Relaxed surfaces of V3Zn2N (P4132)

Miller indices refer to the conventional cell with roughly a = 6.6 Å. A slab's termination, or an adsorbate's site, needn't be the most stable one. Unless it was free, the lattice is the bulk crystal's, which may come from another functional.

A (110) slab (12 N, 36 V and 24 Zn atoms), relaxed in r2SCAN:
72
Lattice="6.5208 0 0 0 9.2218 0 0 0 27.5884" pbc="T T F"
Zn 3.722 2.23 7.336
Zn 4.429 4.687 7.336
V 5.079 7.216 7.459
V 3.072 8.922 7.459
Zn 5.525 0.576 7.832
Zn 2.626 6.34 7.832
N 0.815 3.458 8.349
V 1.408 1.564 8.504
V 0.222 5.352 8.504
V 0.815 8.069 8.818
V 5.618 3.084 9.085
V 2.533 3.833 9.085
N 5.706 6.919 9.24
N 2.445 9.219 9.24
V 4.075 8.069 9.567
V 3.479 1.579 9.96
V 4.672 5.337 9.96
Zn 6.022 0.691 10.278
N 4.075 3.458 10.33
Zn 2.129 6.225 10.278
Zn 1.151 2.306 11.035
Zn 0.479 4.611 11.035
V 6.281 7.316 11.09
V 1.87 8.822 11.09
V 5.144 2.707 11.877
V 3.007 4.209 11.877
Zn 4.43 0.002 11.97
Zn 3.721 6.915 11.97
Zn 2.794 1.629 12.646
Zn 5.357 5.287 12.646
N 0.815 8.069 12.65
V 0.246 0.751 13.047
V 1.385 6.165 13.047
V 0.815 3.458 13.442
N 5.706 2.305 13.794
N 2.445 4.611 13.794
V 5.706 7.716 13.794
V 2.445 8.423 13.794
V 4.075 3.458 14.146
V 4.645 0.751 14.541
V 3.506 6.165 14.541
Zn 2.096 1.629 14.943
Zn 6.055 5.287 14.943
N 4.075 8.069 14.939
Zn 0.461 0.002 15.618
Zn 1.17 6.915 15.618
V 6.267 2.707 15.712
V 1.884 4.209 15.712
V 5.13 7.316 16.499
V 3.021 8.822 16.499
Zn 3.74 2.306 16.554
Zn 4.411 4.611 16.554
Zn 5.389 0.691 17.311
N 0.815 3.458 17.258
Zn 2.762 6.225 17.311
V 1.412 1.579 17.628
V 0.218 5.337 17.628
V 0.815 8.069 18.022
N 5.706 6.919 18.349
N 2.445 9.219 18.349
V 5.794 3.084 18.504
V 2.357 3.833 18.504
V 4.075 8.069 18.77
V 3.482 1.564 19.084
V 4.669 5.352 19.084
N 4.075 3.458 19.24
Zn 5.886 0.576 19.757
Zn 2.265 6.34 19.757
V 6.332 7.216 20.129
V 1.819 8.922 20.129
Zn 1.169 2.23 20.253
Zn 0.462 4.687 20.253

A (111) slab (12 N, 36 V and 24 Zn atoms), relaxed in r2SCAN with the first 24 atoms held:
72
Lattice="9.2218 0 0 4.6109 7.9863 0 0 0 25.1977" pbc="T T F"
V 10.374 4.194 11.045
V 7.667 4.891 11.045
V 9.624 6.887 11.045
Zn 8.548 2.273 11.525
Zn 12.201 6.266 11.525
Zn 6.916 7.433 11.525
Zn 0 0 11.916
V 6.514 0.635 12.271
V 1.903 2.028 12.271
V 5.415 5.324 12.271
N 9.222 5.324 12.271
Zn 4.611 2.662 12.625
Zn 3.937 0.389 13.016
Zn 6.916 3.215 13.016
Zn 2.979 4.382 13.016
V 9.624 3.761 13.496
V 7.667 5.758 13.496
V 10.374 6.454 13.496
V 1.501 0 14.153
N 6.916 0 14.153
V 8.471 1.3 14.153
N 1.153 1.997 14.153
N 5.764 5.99 14.153
V 3.86 6.686 14.153
V 9.49 1.397 7.416
V 5.687 7.056 7.416
V 12.489 7.52 7.416
Zn 2.91 0.959 7.637
Zn 6.936 2.04 7.637
Zn 3.987 4.987 7.637
Zn 4.611 2.662 8.05
V 5.458 0.126 8.59
V 1.991 3.196 8.59
V 6.383 4.663 8.59
N 0 0 8.729
Zn 9.222 5.324 8.684
Zn 8.548 3.09 9.191
Zn 11.493 5.858 9.191
Zn 7.624 7.025 9.191
V 7.633 0.425 9.795
V 1.162 1.163 9.795
V 5.037 6.398 9.795
V 3.857 1.358 10.347
V 6.117 2.662 10.347
V 3.858 3.967 10.347
N 5.744 0.675 10.426
N 2.324 2.675 10.426
N 5.765 4.637 10.426
V 5.766 1.53 14.815
V 3.052 2.228 14.815
V 5.014 4.229 14.815
Zn 7.614 3.556 15.274
Zn 11.557 4.816 15.274
Zn 8.494 7.601 15.274
Zn 9.222 5.324 15.597
N 4.611 2.662 15.99
V 10.041 2.587 16.056
V 6.442 5.983 16.056
V 11.182 7.402 16.056
Zn 0 0 16.445
Zn 2.336 0.581 16.967
Zn 7.551 1.733 16.967
Zn 3.946 5.673 16.967
V 4.931 1.094 17.166
V 3.093 3.169 17.166
V 5.809 3.723 17.166
N 10.47 3.545 17.736
N 7.057 5.133 17.736
N 10.139 7.295 17.736
V 8.608 4.005 17.796
V 10.671 5.452 17.796
V 8.387 6.515 17.796

A (221) slab (20 N, 60 V and 40 Zn atoms), relaxed in r2SCAN with the first 41 atoms held:
120
Lattice="9.2218 0 0 4.6109 13.8326 0 0 0 25.315" pbc="T T F"
Zn 7.59 0.319 10.653
V 6.514 2.788 10.73
Zn 6.916 5.474 10.745
V 10.374 12.028 10.755
V 3.86 9.123 10.894
V 9.624 6.13 11.059
N 5.764 8.453 11.084
Zn 3.937 2.754 11.514
V 5.415 13.448 11.627
N 9.222 13.448 11.627
Zn 8.548 10.31 11.74
N 10.374 4.611 12.171
V 5.013 6.934 12.196
V 8.471 3.941 12.36
V 5.764 1.037 12.499
Zn 11.527 7.59 12.509
V 11.125 10.276 12.524
Zn 12.201 12.745 12.601
V 3.056 0.366 12.689
V 1.501 2.69 12.714
N 6.916 2.69 12.714
V 3.056 5.013 12.739
Zn 9.222 8.229 12.735
Zn 4.611 10.983 12.693
Zn 7.59 6.467 12.827
V 5.764 4.343 12.929
V 6.514 8.936 12.904
Zn 6.916 11.622 12.919
V 8.471 1.439 13.068
V 9.624 12.278 13.232
N 1.153 0.768 13.257
Zn 3.937 8.902 13.688
N 4.611 5.764 13.801
V 10.026 5.764 13.801
Zn 3.937 2.625 13.914
N 10.374 10.759 14.344
V 5.013 13.082 14.369
V 8.471 10.089 14.534
V 6.514 2.591 14.698
V 5.764 7.184 14.673
Zn 11.527 13.738 14.683
Zn 3.987 11.863 7.434
V 5.364 1.312 7.479
N 9.226 1.476 7.668
N 5.818 6.018 7.974
V 9.511 8.383 8.009
Zn 2.942 0.543 8.077
Zn 6.965 9.11 8.074
N 2.389 4.3 8.198
V 3.931 5.483 8.158
Zn 9.167 12.533 8.171
V 1.22 2.744 8.259
Zn 2.891 7.954 8.273
Zn 4.603 9.698 8.295
V 6.466 11.865 8.322
V 7.599 1.857 8.407
V 6.108 4.182 8.408
V 7.658 6.563 8.462
Zn 11.47 13.154 8.501
V 10.426 5.894 8.628
V 3.856 3.013 8.747
V 11.214 10.416 8.653
V 0.456 0.04 8.849
N 5.733 2.343 8.993
Zn 8.582 10.475 9.287
Zn 8.54 4.197 9.361
V 5.429 7.346 9.386
N 9.233 7.278 9.518
V 5.024 0.765 10.004
N 5.74 12.317 10.03
V 13.065 11.622 10.178
Zn 2.306 1.45 10.302
V 1.91 4.16 10.317
Zn 3.008 6.643 10.393
V 10.365 8.725 10.351
V 7.659 8.049 10.525
V 6.101 10.345 10.493
V 7.663 12.705 10.536
Zn 9.208 2.137 10.589
Zn 4.61 4.841 10.564
N 11.528 10.368 10.57
Zn 4.603 0.528 14.835
Zn 7.579 5.07 14.772
Zn 9.211 3.259 14.888
V 3.057 6.499 14.9
N 6.912 8.849 14.855
V 10.719 8.869 14.929
V 12.268 11.162 14.902
Zn 7.615 12.564 15.035
V 1.917 1.235 15.124
Zn 2.313 3.942 15.098
V 5.755 10.492 15.081
V 8.463 7.606 15.23
N 10.354 6.918 15.372
V 5.035 4.577 15.451
N 4.608 11.931 15.914
V 10.041 11.853 16.039
Zn 8.541 1.201 16.108
Zn 3.962 8.75 16.138
V 9.648 5.415 16.473
V 3.86 2.347 16.596
N 5.669 3.029 16.587
V 6.606 8.793 16.77
V 5.807 13.297 16.8
V 6.067 1.131 16.934
V 7.459 3.497 16.874
Zn 6.89 6.044 16.89
V 12.259 12.645 16.979
V 1.262 2.639 17.133
V 11.044 7.352 17.119
Zn 7.5 11.249 17.147
N 2.367 1.094 17.211
Zn 4.553 6.671 17.17
Zn 9.196 9.477 17.151
V 8.535 13.751 17.236
Zn 2.825 4.84 17.331
Zn 11.562 10.088 17.355
V 4.904 10.812 17.412
N 10.426 13.154 17.47
Zn 8.605 7.255 18.017

A (211) slab (16 N, 48 V and 32 Zn atoms), relaxed in r2SCAN with the first 38 atoms held:
96
Lattice="9.2218 0 0 0 11.2943 0 0 0 24.9317" pbc="T T F"
V 1.153 3.01 10.532
V 6.514 6.774 10.563
Zn 8.548 4.981 10.72
V 5.013 0.471 11.027
N 5.764 2.353 10.997
Zn 0 7.255 11.109
V 3.86 3.01 11.229
Zn 7.59 11.019 11.273
Zn 2.305 0.825 11.662
N 2.305 4.235 11.662
V 6.112 4.235 11.662
Zn 2.305 7.646 11.662
V 0.804 9.883 11.662
N 4.611 9.883 11.662
V 3.86 5.461 12.095
Zn 7.59 8.746 12.051
Zn 0 1.216 12.215
N 5.764 6.118 12.328
V 5.013 8 12.297
Zn 8.548 3.49 12.604
V 6.514 1.696 12.761
V 1.153 5.461 12.792
V 7.667 6.118 13.024
V 3.056 9.883 12.962
V 1.903 3.01 13.225
V 5.764 10.539 13.194
Zn 3.937 1.216 13.382
V 0.402 8 13.69
N 1.153 9.883 13.659
Zn 4.611 3.49 13.771
Zn 2.979 7.255 13.935
V 8.471 10.539 13.891
V 1.501 0.471 14.324
N 6.916 0.471 14.324
Zn 6.916 3.881 14.324
N 0 6.118 14.324
V 5.415 6.118 14.324
Zn 6.916 8.355 14.324
Zn 8.62 10.96 7.254
V 1.066 1.701 7.645
V 6.485 9.089 7.556
V 7.915 2.224 7.749
Zn 3.802 8.614 7.778
V 2.83 6.053 7.858
V 1.801 10.406 8.004
V 5.793 6.976 8.061
N 1.026 6.165 8.224
Zn 4.546 10.935 8.28
Zn 2.95 3.492 8.427
V 0.408 4.212 8.416
V 8.488 6.773 8.632
Zn 6.995 4.601 8.738
Zn 6.847 0.128 8.918
V 1.511 7.995 9.029
V 5.483 2.421 9.094
N 9.215 2.355 9.12
N 6.999 8.029 9.079
Zn 3.023 1.207 9.319
V 8.477 9.26 9.432
Zn 4.652 4.956 9.467
V 0.407 0.458 9.677
N 1.149 9.87 9.714
Zn 3.936 7.275 9.921
V 1.909 5.476 10.071
V 5.754 9.242 10.118
V 7.656 2.334 10.321
V 3.07 9.888 10.352
Zn 2.996 4.971 14.734
V 8.481 1.675 14.761
Zn 4.59 8.767 14.8
N 1.199 2.366 14.943
V 0.438 4.239 14.973
Zn 3.878 11.028 15.232
V 5.784 1.689 15.389
V 1.803 9.25 15.448
V 7.615 6.108 15.647
V 3.09 2.352 15.786
V 1.174 6.756 15.812
V 6.558 10.568 15.949
Zn 8.495 8.6 16.207
V 5.069 4.269 16.315
N 5.736 6.17 16.426
V 3.841 6.781 16.512
Zn 0.02 10.952 16.497
Zn 7.638 3.506 16.617
V 0.776 2.302 16.789
N 2.403 7.974 16.776
V 5.963 8.066 16.804
N 4.726 2.476 16.898
Zn 2.32 0.168 17.089
Zn 2.445 4.574 17.078
V 3.754 9.257 17.301
V 4.898 0.64 17.383
Zn 7.606 1.226 17.383
N 5.475 9.944 17.419
Zn 0.075 5.009 17.476

A (210) slab (16 N, 48 V and 32 Zn atoms), relaxed in r2SCAN:
96
Lattice="6.5208 0 0 0 14.5809 0 0 0 26.0447" pbc="T T F"
Zn 4.389 12.67 7.353
N 2.58 7.886 7.481
V 1.421 9.366 7.538
V 3.756 6.54 7.606
Zn 2.024 4.474 7.676
Zn 0.591 2.468 7.774
N 0.78 11.183 7.762
V 5.121 0.484 8.182
Zn 2.63 14.102 8.258
Zn 5.951 7.944 8.553
V 5.622 10.602 8.557
V 0.228 12.905 8.583
V 3.088 2.09 8.678
V 2.472 11.302 8.743
V 6.321 5.318 8.913
V 3.499 8.947 8.858
V 1.845 6.748 9.07
Zn 3.776 4.586 9.398
Zn 5.434 2.809 9.495
V 0.868 0.836 9.763
N 4.052 10.614 9.778
N 5.756 14.194 9.791
Zn 1.071 9.22 10.031
V 4.677 12.485 10.003
V 1.411 3.529 10.228
Zn 4.436 6.804 10.16
V 4.108 0.608 10.455
N 2.48 1.815 10.5
N 0.876 5.486 10.463
Zn 2.138 13.226 10.569
Zn 0.486 11.443 10.776
V 5.113 9.371 10.993
Zn 2.772 8.11 11.341
V 5.708 4.773 11.416
V 0.238 7.142 11.465
V 3.003 10.813 11.464
V 3.544 3.074 11.664
V 2.452 5.431 11.654
V 6.301 13.987 11.692
Zn 6.067 2.101 11.756
V 1.904 0.844 12.152
Zn 3.729 13.344 12.395
Zn 5.362 11.583 12.525
N 4.095 4.749 12.643
N 5.699 8.387 12.66
V 0.806 9.584 12.681
Zn 1.182 3.429 12.917
V 4.642 6.674 12.858
Zn 4.443 0.945 13.128
V 1.382 12.281 13.186
V 4.066 9.372 13.364
N 2.439 10.568 13.385
N 0.834 14.207 13.402
Zn 2.102 7.372 13.52
Zn 0.469 5.611 13.649
V 5.164 3.53 13.893
Zn 2.807 2.273 14.289
V 0.284 1.301 14.38
V 3.04 4.968 14.353
V 5.712 13.524 14.39
V 6.264 8.143 14.581
V 3.499 11.813 14.58
V 2.448 14.182 14.628
Zn 6.032 10.845 14.703
V 1.852 9.584 15.052
Zn 3.746 7.512 15.269
N 5.74 2.559 15.545
Zn 5.399 5.729 15.476
V 0.847 3.766 15.59
N 4.136 13.469 15.582
V 4.671 0.845 15.816
Zn 1.176 12.151 15.884
V 1.417 6.47 16.041
Zn 4.331 9.736 16.014
V 4.128 3.538 16.282
N 2.495 4.761 16.254
N 0.792 8.342 16.266
Zn 2.173 1.565 16.549
Zn 0.516 14.369 16.647
V 5.105 12.208 16.975
V 3.061 13.637 17.132
V 0.239 10.008 17.186
V 5.732 7.653 17.301
V 6.348 2.284 17.366
V 3.489 6.05 17.461
V 2.361 8.353 17.488
Zn 2.69 11.011 17.491
Zn 5.891 4.853 17.786
V 1.861 3.89 17.862
Zn 3.851 1.907 18.27
N 4.04 7.772 18.283
V 0.496 12.415 18.438
Zn 5.284 14.481 18.369
V 4.681 9.589 18.507
N 5.84 11.069 18.563
Zn 1.128 6.285 18.691

A (111) slab (24 N, 72 V and 48 Zn atoms), relaxed in r2SCAN:
144
Lattice="9.2218 0 0 0 15.9726 0 0 0 25.8543" pbc="T T F"
V 5.223 11.996 7.398
V 3.17 13.427 7.405
V 5.45 14.514 7.398
N 3.361 11.52 7.455
N 6.771 13.126 7.45
N 3.696 15.273 7.473
V 5.954 3.144 8.05
V 1.517 11.136 8.034
V 8.025 11.718 8.033
V 4.268 1.098 8.056
V 3.569 3.624 8.091
V 8.938 9.221 8.063
Zn 6.889 0.617 8.234
Zn 6.317 9.698 8.219
Zn 0.669 13.652 8.236
Zn 1.664 1.751 8.314
Zn 5.236 5.671 8.263
Zn 2.266 8.564 8.3
Zn 9.201 0 8.723
Zn 4.629 7.999 8.699
V 3.793 10.581 9.142
V 7.378 13.957 9.143
V 2.636 15.382 9.145
V 2.845 6.025 9.238
V 7.224 7.448 9.227
V 8.374 2.54 9.252
N 4.622 2.613 9.331
Zn 9.212 5.325 9.339
N 9.219 10.68 9.251
Zn 4.613 13.309 9.6
Zn 1.609 3.647 9.843
Zn 6.937 4.787 9.828
Zn 0.657 7.561 9.837
Zn 6.218 11.532 9.92
Zn 2.279 12.799 9.931
Zn 5.343 15.583 9.933
V 3.449 1.499 10.438
V 6.19 2.233 10.437
V 4.201 4.226 10.442
V 8.072 9.522 10.412
V 1.565 10.224 10.41
V 8.815 12.225 10.399
V 7.728 0.005 11.038
V 0.765 1.299 11.003
V 5.38 6.691 10.993
V 3.108 7.988 10.984
V 5.361 9.277 11.021
N 3.466 9.976 11.038
N 8.06 13.984 11.046
V 0.725 14.668 11.019
N 8.085 1.995 11.089
N 3.463 5.996 11.069
N 6.927 7.99 11.063
N 2.287 15.953 11.051
V 8.831 3.788 11.677
V 1.531 5.751 11.673
V 8.09 6.433 11.675
V 4.207 11.741 11.696
V 6.164 13.748 11.7
V 3.452 14.441 11.705
Zn 5.278 0.397 12.202
Zn 2.292 3.22 12.167
Zn 6.261 4.393 12.167
Zn 0.683 8.355 12.158
Zn 6.922 11.204 12.192
Zn 1.627 12.364 12.193
Zn 4.609 2.676 12.62
Zn 0.006 10.636 12.594
V 2.7 0.641 12.934
V 7.323 2.029 12.937
N 0.005 5.324 12.927
V 3.811 5.324 12.927
V 7.323 8.62 12.917
V 2.7 10.007 12.92
N 4.611 13.31 12.927
V 8.418 13.31 12.927
Zn 4.609 7.972 13.234
Zn 0.006 0.012 13.261
Zn 0.683 2.293 13.696
Zn 6.261 6.255 13.687
Zn 2.292 7.429 13.687
Zn 5.278 10.251 13.652
Zn 1.627 14.257 13.661
Zn 6.922 15.417 13.663
V 3.452 12.18 14.149
V 8.09 4.216 14.18
V 1.531 4.898 14.182
V 8.831 6.86 14.178
V 6.164 12.873 14.154
V 4.207 14.879 14.159
N 3.466 0.673 14.816
V 5.361 1.371 14.834
N 6.927 2.659 14.791
N 3.463 4.653 14.786
N 8.085 8.654 14.766
V 7.728 10.643 14.817
N 2.287 10.668 14.804
V 0.725 11.953 14.836
N 8.06 12.637 14.808
V 3.108 2.66 14.871
V 5.38 3.958 14.861
V 0.765 9.349 14.851
V 1.565 0.424 15.444
V 8.072 1.127 15.443
V 4.201 6.422 15.412
V 6.19 8.415 15.417
V 3.449 9.149 15.416
V 8.815 14.396 15.455
Zn 5.343 11.038 15.922
Zn 2.279 13.822 15.923
Zn 6.218 15.089 15.934
Zn 0.657 3.087 16.017
Zn 6.937 5.862 16.026
Zn 1.609 7.002 16.011
Zn 4.613 13.312 16.255
Zn 9.212 5.323 16.515
N 4.622 8.035 16.523
V 7.224 3.2 16.627
V 2.845 4.624 16.617
V 8.374 8.108 16.602
N 9.219 15.941 16.604
V 3.793 0.067 16.712
V 2.636 11.239 16.71
V 7.378 12.663 16.711
Zn 9.201 10.648 17.131
Zn 4.629 2.649 17.155
Zn 1.664 8.898 17.54
Zn 6.317 0.95 17.635
Zn 2.266 2.084 17.555
Zn 5.236 4.977 17.591
Zn 6.889 10.031 17.62
Zn 0.669 12.969 17.618
V 8.938 1.427 17.791
V 3.569 7.024 17.763
V 5.954 7.504 17.805
V 4.268 9.55 17.798
V 8.025 14.903 17.821
V 1.517 15.485 17.82
N 3.696 11.348 18.381
V 3.17 13.194 18.45
N 6.771 13.495 18.404
N 3.361 15.101 18.399
V 5.45 12.107 18.456
V 5.223 14.625 18.456
